Relaxed surfaces of Nb3Al2C (P4132)

Miller indices refer to the conventional cell with roughly a = 7.1 Å. A slab's termination, or an adsorbate's site, needn't be the most stable one. Unless it was free, the lattice is the bulk crystal's, which may come from another functional.

A (221) slab (32 Al, 16 C and 48 Nb atoms), relaxed in RPBE with the first 44 atoms held:
96
Lattice="10.1065 0 0 5.0533 15.1598 0 0 0 24.5691" pbc="T T F"
Nb 5.461 0.829 10.479
C 6.317 13.475 10.498
Nb 14.305 12.795 10.69
Al 2.527 1.553 10.889
Nb 2.119 4.47 10.901
Nb 11.37 9.536 10.92
Al 5.053 5.29 11.038
Al 3.237 7.211 10.963
Al 10.107 2.29 11.149
Nb 8.435 8.856 11.112
Nb 6.764 11.37 11.093
C 12.633 11.37 11.093
Nb 8.435 13.883 11.075
Al 8.29 0.369 11.224
Nb 7.172 3.11 11.286
Al 7.58 6.027 11.298
Nb 11.37 13.203 11.267
Nb 4.198 9.944 11.497
Nb 10.515 6.751 11.708
C 6.317 9.264 11.689
Al 4.343 3 12.154
Nb 5.869 14.739 12.285
C 10.107 14.739 12.285
Al 9.396 11.317 12.415
C 11.37 5.053 12.88
Nb 5.461 7.567 12.862
Nb 9.251 4.373 13.072
Nb 6.317 1.114 13.302
Al 12.633 8.29 13.271
Nb 12.225 11.208 13.283
Al 13.344 13.949 13.345
Al 5.053 12.028 13.42
Nb 3.382 0.434 13.494
Nb 1.711 2.948 13.476
C 7.58 2.948 13.476
Nb 3.382 5.461 13.457
Al 10.107 9.027 13.532
Nb 6.317 4.781 13.649
Al 8.29 7.106 13.606
Nb 7.172 9.848 13.668
Al 7.58 12.765 13.68
Nb 9.251 1.522 13.879
C 1.263 0.842 14.071
Nb 10.515 13.488 14.09
Al 9.325 4.752 7.523
Nb 5.876 1.29 7.711
C 10.174 1.441 7.891
Nb 10.368 9.248 8.29
C 6.313 6.639 8.367
Al 3.244 0.533 8.488
Nb 4.224 6.06 8.497
Al 7.59 9.926 8.464
Nb 1.267 2.991 8.568
C 2.664 4.645 8.584
Al 10.135 13.752 8.621
Nb 6.781 4.64 8.703
Al 3.14 8.78 8.694
Nb 7.134 12.877 8.667
Nb 8.426 2.051 8.776
Nb 8.424 7.131 8.79
Al 5.038 10.768 8.779
Nb 11.371 6.362 8.889
Al 12.701 14.423 8.853
Nb 12.284 11.477 9.001
Nb 4.235 3.232 9.158
Nb 0.544 0.067 9.335
C 6.331 2.532 9.299
Al 9.405 11.448 9.726
C 10.154 7.977 9.92
Nb 5.837 8.11 9.864
Al 9.399 4.57 10.069
Al 4.352 9.75 14.497
C 5.092 6.347 14.65
Nb 10.898 6.232 14.711
Al 4.333 2.882 14.838
Nb 5.523 14.29 15.148
Nb 9.349 11.089 15.327
C 11.37 11.785 15.377
Nb 7.239 2.832 15.57
Nb 6.308 7.945 15.682
Nb 13.389 12.195 15.707
Al 12.741 15.064 15.68
Al 10.089 3.555 15.789
Nb 3.371 7.194 15.797
Nb 11.833 9.642 15.79
Al 5.065 0.609 15.934
Nb 2.054 1.451 15.919
Al 8.191 5.543 15.871
Nb 9.237 8.311 16.043
C 7.664 9.749 15.985
Nb 6.348 11.357 15.963
Al 2.529 4.4 16.109
Al 8.188 13.8 16.06
C 11.341 7.668 16.235
Nb 5.318 5.079 16.277
Al 4.287 9.731 17.04

A (221) slab (32 Al, 16 C and 48 Nb atoms), relaxed in RPBE with the first 50 atoms held:
96
Lattice="10.1065 0 0 5.0533 15.1598 0 0 0 24.5691" pbc="T T F"
Al 9.325 4.752 6.273
Nb 5.876 1.29 6.461
C 10.174 1.441 6.641
Nb 10.368 9.248 7.04
C 6.313 6.639 7.117
Al 3.244 0.533 7.238
Nb 4.224 6.06 7.247
Al 7.59 9.926 7.214
Nb 1.267 2.991 7.318
C 2.664 4.645 7.334
Al 3.14 8.78 7.444
Nb 7.134 12.877 7.417
Al 10.135 13.752 7.371
Nb 8.426 2.051 7.526
Nb 6.781 4.64 7.453
Nb 8.424 7.131 7.54
Al 5.038 10.768 7.529
Nb 11.371 6.362 7.639
Al 12.701 14.423 7.603
Nb 12.284 11.477 7.751
Nb 4.235 3.232 7.908
C 6.331 2.532 8.049
Nb 0.544 0.067 8.085
Al 9.405 11.448 8.476
Nb 5.837 8.11 8.614
C 10.154 7.977 8.67
Al 9.399 4.57 8.819
Nb 5.461 0.829 9.229
C 6.317 13.475 9.248
Nb 14.305 12.795 9.44
Al 2.527 1.553 9.639
Nb 2.119 4.47 9.651
Al 3.237 7.211 9.713
Nb 11.37 9.536 9.67
Al 5.053 5.29 9.788
Nb 6.764 11.37 9.843
C 12.633 11.37 9.843
Nb 8.435 13.883 9.825
Al 10.107 2.29 9.899
Nb 8.435 8.856 9.862
Al 8.29 0.369 9.974
Nb 7.172 3.11 10.036
Al 7.58 6.027 10.048
Nb 11.37 13.203 10.017
Nb 4.198 9.944 10.247
C 6.317 9.264 10.439
Nb 10.515 6.751 10.458
Al 4.343 3 10.904
Nb 5.869 14.739 11.035
C 10.107 14.739 11.035
Al 9.404 11.34 11.154
C 11.378 5.054 11.623
Nb 5.447 7.586 11.619
Nb 9.256 4.38 11.802
Al 12.635 8.291 12.007
Nb 12.241 11.22 12.011
Nb 6.311 1.099 12.066
Al 13.333 13.974 12.119
Nb 1.706 2.956 12.242
C 7.539 2.984 12.231
Nb 3.366 5.468 12.229
Al 10.105 9.031 12.237
Al 5.073 12.065 12.189
Nb 3.395 0.442 12.267
Nb 6.314 4.818 12.37
Al 8.294 7.076 12.405
Nb 7.216 9.833 12.427
Al 7.61 12.789 12.461
Nb 9.226 1.566 12.634
C 1.245 0.849 12.836
Nb 10.579 13.507 12.902
Al 4.362 9.766 13.239
C 5.09 6.359 13.406
Nb 10.9 6.231 13.462
Al 4.331 2.895 13.588
Nb 5.538 14.302 13.911
Nb 9.363 11.09 14.072
C 11.384 11.778 14.128
Nb 7.231 2.856 14.322
Nb 6.316 7.957 14.435
Al 10.082 3.572 14.542
Nb 3.372 7.205 14.549
Nb 11.842 9.645 14.523
Nb 13.396 12.208 14.458
Al 12.751 15.077 14.451
Al 5.077 0.637 14.707
Nb 2.055 1.459 14.678
Al 8.183 5.55 14.651
C 7.679 9.755 14.746
Nb 6.366 11.363 14.712
Nb 9.25 8.319 14.783
Al 8.205 13.815 14.832
Al 2.527 4.406 14.868
Nb 5.322 5.08 15.019
C 11.347 7.671 14.979
Al 4.292 9.744 15.784

A (221) slab (32 Al, 16 C and 48 Nb atoms), relaxed in RPBE with the first 48 atoms held:
96
Lattice="10.1065 0 0 5.0533 15.1598 0 0 0 24.5691" pbc="T T F"
Al 4.287 9.731 6.279
Nb 5.318 5.079 7.042
C 11.341 7.668 7.084
Al 2.529 4.4 7.211
Nb 9.237 8.311 7.276
C 7.664 9.749 7.334
Al 8.188 13.8 7.259
Al 5.065 0.609 7.385
Nb 2.054 1.451 7.401
Al 8.191 5.543 7.448
Nb 6.348 11.357 7.356
Al 10.089 3.555 7.531
Nb 3.371 7.194 7.523
Nb 11.833 9.642 7.529
Nb 6.308 7.945 7.637
Nb 13.389 12.195 7.612
Al 12.741 15.064 7.639
Nb 7.239 2.832 7.749
C 11.37 11.785 7.942
Nb 9.349 11.089 7.992
Nb 5.523 14.29 8.171
Al 4.333 2.882 8.482
Nb 10.898 6.232 8.609
C 5.092 6.347 8.669
Al 4.352 9.75 8.822
C 1.263 0.842 9.248
Nb 10.515 13.488 9.229
Nb 9.251 1.522 9.44
Al 7.58 12.765 9.639
Nb 6.317 4.781 9.67
Al 8.29 7.106 9.713
Nb 7.172 9.848 9.651
Nb 3.382 0.434 9.825
Nb 1.711 2.948 9.843
C 7.58 2.948 9.843
Al 10.107 9.027 9.788
Nb 3.382 5.461 9.862
Al 5.053 12.028 9.899
Nb 6.317 1.114 10.017
Al 12.633 8.29 10.048
Nb 12.225 11.208 10.036
Al 13.344 13.949 9.974
Nb 9.251 4.373 10.247
C 11.37 5.053 10.439
Nb 5.461 7.567 10.458
Al 9.396 11.317 10.904
Nb 5.869 14.739 11.035
C 10.107 14.739 11.035
Al 4.337 2.987 11.159
Nb 10.497 6.741 11.626
C 6.312 9.262 11.615
Nb 4.194 9.949 11.816
Nb 7.164 3.089 12.036
Al 7.57 6.025 12.016
Al 8.294 0.33 12.13
Nb 11.357 13.22 12.05
Al 10.109 2.275 12.159
Nb 8.414 8.852 12.23
C 12.603 11.358 12.231
Al 5.043 5.29 12.258
Nb 6.751 11.34 12.253
Nb 8.437 13.875 12.257
Nb 2.124 4.496 12.429
Al 3.24 7.25 12.408
Nb 11.359 9.526 12.367
Al 2.544 1.557 12.479
Nb 14.28 12.767 12.659
Nb 5.484 0.805 12.833
C 6.304 13.448 12.844
Al 9.393 4.558 13.248
C 10.153 7.975 13.404
Nb 5.831 8.116 13.458
Al 9.399 11.439 13.593
Nb 0.55 0.058 13.988
C 6.331 2.519 14.024
Nb 4.238 3.228 14.162
Nb 12.269 11.463 14.321
Nb 11.366 6.355 14.442
Nb 8.427 2.042 14.546
Nb 8.418 7.117 14.529
Al 12.7 14.406 14.494
Nb 6.778 4.632 14.611
Al 5.027 10.753 14.555
Nb 1.267 2.989 14.749
C 2.666 4.638 14.747
Al 3.125 8.781 14.659
Nb 7.14 12.873 14.668
Al 10.138 13.738 14.702
Nb 4.221 6.055 14.818
Al 3.254 0.521 14.851
C 6.311 6.633 14.942
Al 7.584 9.921 14.867
Nb 10.364 9.246 15.025
C 10.179 1.434 15.427
Nb 5.882 1.282 15.614
Al 9.32 4.74 15.795

A (221) slab with O added as an adsorbate (32 Al, 16 C, 48 Nb and 1 O atoms), relaxed in RPBE with the first 50 atoms held:
97
Lattice="10.1065 0 0 5.0533 15.1598 0 0 0 24.5691" pbc="T T F"
Al 9.325 4.752 6.273
Nb 5.876 1.29 6.461
C 10.174 1.441 6.641
Nb 10.368 9.248 7.04
C 6.313 6.639 7.117
Al 3.244 0.533 7.238
Nb 4.224 6.06 7.247
Al 7.59 9.926 7.214
Nb 1.267 2.991 7.318
C 2.664 4.645 7.334
Al 3.14 8.78 7.444
Nb 7.134 12.877 7.417
Al 10.135 13.752 7.371
Nb 8.426 2.051 7.526
Nb 6.781 4.64 7.453
Nb 8.424 7.131 7.54
Al 5.038 10.768 7.529
Nb 11.371 6.362 7.639
Al 12.701 14.423 7.603
Nb 12.284 11.477 7.751
Nb 4.235 3.232 7.908
C 6.331 2.532 8.049
Nb 0.544 0.067 8.085
Al 9.405 11.448 8.476
Nb 5.837 8.11 8.614
C 10.154 7.977 8.67
Al 9.399 4.57 8.819
Nb 5.461 0.829 9.229
C 6.317 13.475 9.248
Nb 14.305 12.795 9.44
Al 2.527 1.553 9.639
Nb 2.119 4.47 9.651
Al 3.237 7.211 9.713
Nb 11.37 9.536 9.67
Al 5.053 5.29 9.788
Nb 6.764 11.37 9.843
C 12.633 11.37 9.843
Nb 8.435 13.883 9.825
Al 10.107 2.29 9.899
Nb 8.435 8.856 9.862
Al 8.29 0.369 9.974
Nb 7.172 3.11 10.036
Al 7.58 6.027 10.048
Nb 11.37 13.203 10.017
Nb 4.198 9.944 10.247
C 6.317 9.264 10.439
Nb 10.515 6.751 10.458
Al 4.343 3 10.904
Nb 5.869 14.739 11.035
C 10.107 14.739 11.035
Al 9.407 11.344 11.159
C 11.38 5.054 11.617
Nb 5.449 7.586 11.613
Nb 9.256 4.374 11.799
Nb 6.308 1.107 12.048
Al 12.634 8.291 12.011
Nb 12.245 11.22 12.016
Al 5.074 12.055 12.142
Al 13.35 13.969 12.117
Nb 1.704 2.966 12.236
C 7.545 2.981 12.229
Nb 3.371 5.465 12.226
Al 10.11 9.041 12.246
Nb 3.387 0.445 12.257
Nb 6.317 4.818 12.366
Al 8.3 7.081 12.406
Nb 7.218 9.836 12.432
Al 7.604 12.786 12.465
Nb 9.232 1.559 12.642
C 1.242 0.86 12.84
Nb 10.608 13.512 12.922
Al 4.356 9.773 13.24
C 5.098 6.362 13.401
Nb 10.892 6.212 13.457
Al 4.335 2.913 13.566
Nb 5.573 14.235 13.99
Nb 9.345 11.109 14.091
C 11.375 11.765 14.139
Nb 7.231 2.863 14.32
Nb 6.328 7.97 14.424
Nb 13.466 12.234 14.449
Al 12.666 15.133 14.379
Al 10.084 3.565 14.542
Nb 3.364 7.188 14.532
Nb 11.857 9.677 14.554
Al 5.07 0.689 14.704
Nb 2.092 1.437 14.659
Al 8.187 5.557 14.659
Nb 6.289 11.378 14.679
Nb 9.263 8.324 14.787
C 7.699 9.755 14.767
Al 8.333 13.852 14.779
Al 2.528 4.399 14.865
C 11.351 7.678 14.937
Nb 5.32 5.081 15.016
O 5.056 12.89 15.468
Al 4.284 9.53 15.784

A (221) slab with O added as an adsorbate (32 Al, 16 C, 48 Nb and 1 O atoms), relaxed in RPBE with the first 50 atoms held:
97
Lattice="10.1065 0 0 5.0533 15.1598 0 0 0 24.5691" pbc="T T F"
Al 9.325 4.752 6.273
Nb 5.876 1.29 6.461
C 10.174 1.441 6.641
Nb 10.368 9.248 7.04
C 6.313 6.639 7.117
Al 3.244 0.533 7.238
Nb 4.224 6.06 7.247
Al 7.59 9.926 7.214
Nb 1.267 2.991 7.318
C 2.664 4.645 7.334
Al 3.14 8.78 7.444
Nb 7.134 12.877 7.417
Al 10.135 13.752 7.371
Nb 8.426 2.051 7.526
Nb 6.781 4.64 7.453
Nb 8.424 7.131 7.54
Al 5.038 10.768 7.529
Nb 11.371 6.362 7.639
Al 12.701 14.423 7.603
Nb 12.284 11.477 7.751
Nb 4.235 3.232 7.908
C 6.331 2.532 8.049
Nb 0.544 0.067 8.085
Al 9.405 11.448 8.476
Nb 5.837 8.11 8.614
C 10.154 7.977 8.67
Al 9.399 4.57 8.819
Nb 5.461 0.829 9.229
C 6.317 13.475 9.248
Nb 14.305 12.795 9.44
Al 2.527 1.553 9.639
Nb 2.119 4.47 9.651
Al 3.237 7.211 9.713
Nb 11.37 9.536 9.67
Al 5.053 5.29 9.788
Nb 6.764 11.37 9.843
C 12.633 11.37 9.843
Nb 8.435 13.883 9.825
Al 10.107 2.29 9.899
Nb 8.435 8.856 9.862
Al 8.29 0.369 9.974
Nb 7.172 3.11 10.036
Al 7.58 6.027 10.048
Nb 11.37 13.203 10.017
Nb 4.198 9.944 10.247
C 6.317 9.264 10.439
Nb 10.515 6.751 10.458
Al 4.343 3 10.904
Nb 5.869 14.739 11.035
C 10.107 14.739 11.035
Al 9.405 11.336 11.155
C 11.379 5.052 11.628
Nb 5.447 7.586 11.617
Nb 9.262 4.378 11.801
Al 12.636 8.291 12.008
Nb 12.242 11.217 12.005
Nb 6.316 1.102 12.056
Al 13.319 13.972 12.092
Nb 1.706 2.947 12.242
C 7.542 2.986 12.226
Nb 3.367 5.465 12.227
Al 10.106 9.025 12.234
Al 5.065 12.084 12.218
Nb 3.397 0.433 12.273
Nb 6.316 4.822 12.362
Al 8.295 7.072 12.405
Nb 7.218 9.832 12.428
Al 7.607 12.792 12.463
Nb 9.228 1.564 12.613
C 1.248 0.838 12.837
Nb 10.585 13.51 12.902
Al 4.365 9.77 13.237
C 5.094 6.359 13.398
Nb 10.907 6.236 13.47
Al 4.333 2.904 13.583
Nb 5.508 14.343 14.011
Nb 9.38 11.091 14.071
C 11.409 11.752 14.122
Nb 7.219 2.879 14.315
Nb 6.31 7.96 14.433
Al 7.636 0.041 14.47
Al 10.08 3.554 14.544
Nb 11.839 9.616 14.515
Nb 13.382 12.246 14.499
Nb 3.374 7.2 14.551
Al 5.047 0.644 14.719
Nb 2.098 1.45 14.675
Al 8.186 5.545 14.651
C 7.687 9.75 14.744
Nb 6.404 11.342 14.72
Nb 9.249 8.307 14.781
Al 8.217 13.793 14.839
Al 2.523 4.405 14.866
Nb 5.321 5.093 15.021
C 11.344 7.659 15.007
O 13.976 14.085 15.283
Al 4.28 9.768 15.779
